Relaxed structures: Pm-3m SmRh(111) on P63/mmc Ru(0001)

1 cell of SmRh(111) on 3 of Ru(0001), with [1-10] along [1-100]; the film is strained by −4.7% and −4.7% in the plane and +5.8% along its normal. The learned potential PET-MAD placed the film on the substrate, for up to three pairs of terminations. DFT then relaxed up to 6 Å on each side of the interface, with the rest of the substrate held and the rest of the film rigid, and the same atoms of each slab alone.

The interface (6 Rh, 18 Ru and 6 Sm atoms), relaxed in r2SCAN+rVV10:
30
Lattice="0 4.6751 0 -4.0487 -2.3375 0 0 0 38.4" pbc="T T F"
Ru -4.048 -0.78 7.443
Ru -2.698 1.557 7.443
Ru -1.349 3.895 7.443
Ru -2.699 -1.558 9.495
Ru -1.349 0.78 9.495
Ru 0 3.117 9.495
Ru -2.7 1.557 11.647
Ru -0.001 1.557 11.647
Ru -1.35 3.895 11.647
Ru -1.353 0.779 13.794
Ru -2.701 3.115 13.795
Ru -0.001 3.115 13.794
Ru -2.7 1.556 15.93
Ru 0 1.555 15.89
Ru -1.35 3.893 15.916
Ru -2.689 -1.54 17.974
Ru -1.327 0.756 17.973
Ru -0.028 3.107 17.973
Rh -1.343 -0.77 20.193
Sm -2.695 1.565 20.678
Rh -4.047 -0.775 22.013
Sm -1.344 -0.774 23.009
Rh -2.693 1.563 24.033
Sm -4.043 -0.773 25.095
Rh -1.339 -0.762 26.278
Sm -2.688 1.575 27.239
Rh -4.037 -0.763 28.308
Sm -1.338 -0.763 29.274
Rh -2.689 1.574 30.191
Sm -4.038 -0.762 31.3

The strained slab of Pm-3m SmRh(111) alone (6 Rh and 6 Sm atoms), relaxed in r2SCAN+rVV10:
12
Lattice="0 4.6751 0 -4.0487 -2.3375 0 0 0 24" pbc="T T F"
Rh -1.348 -0.756 6.482
Sm -2.71 1.56 6.684
Rh -0.011 1.56 7.933
Sm -1.363 -0.783 9.094
Rh -2.714 1.553 10.104
Sm -0.014 1.553 11.149
Rh -1.358 -0.775 12.326
Sm -2.707 1.562 13.287
Rh -0.007 1.562 14.356
Sm -1.357 -0.775 15.322
Rh -2.708 1.562 16.239
Sm -0.008 1.563 17.348

The interface (6 Rh, 18 Ru and 6 Sm atoms), relaxed in r2SCAN+rVV10:
30
Lattice="0 4.6751 0 -4.0487 -2.3375 0 0 0 38.4" pbc="T T F"
Ru -4.048 -0.78 7.572
Ru -2.698 1.557 7.572
Ru -1.349 3.895 7.572
Ru -2.699 -1.558 9.624
Ru -1.349 0.78 9.624
Ru 0 3.117 9.624
Ru -2.7 1.557 11.775
Ru -0.001 1.557 11.775
Ru -1.35 3.895 11.775
Ru -2.701 -1.56 13.927
Ru -1.35 0.779 13.928
Ru -0.001 3.116 13.925
Ru -4.046 -0.783 16.03
Ru -2.696 1.557 16.036
Ru -1.345 3.891 16.066
Ru -3.988 0.754 18.111
Ru -1.361 0.825 18.105
Ru -2.733 3.075 18.112
Rh -2.699 1.561 20.53
Sm -1.351 -0.774 20.572
Sm -0.006 1.56 22.447
Rh -1.355 -0.771 23.712
Sm -2.703 1.564 24.542
Rh -4.047 -0.767 25.602
Sm -1.339 -0.754 26.764
Rh -2.688 1.582 27.739
Sm -4.037 -0.755 28.732
Rh -1.337 -0.755 29.766
Sm -2.687 1.58 30.957
Rh -4.035 -0.763 31.364

The strained slab of Pm-3m SmRh(111) alone (6 Rh and 6 Sm atoms), relaxed in r2SCAN+rVV10:
12
Lattice="0 4.6751 0 -4.0487 -2.3375 0 0 0 24" pbc="T T F"
Sm -1.355 3.879 6.33
Rh -2.702 1.546 7.48
Sm -0.004 1.543 8.455
Rh -1.353 3.882 9.445
Sm -2.701 1.545 10.572
Rh -0.001 1.546 11.595
Sm -1.345 3.891 12.747
Rh -2.694 1.553 13.722
Sm -4.043 -0.785 14.714
Rh -1.344 3.89 15.749
Sm -2.693 1.55 16.94
Rh -4.041 -0.793 17.346
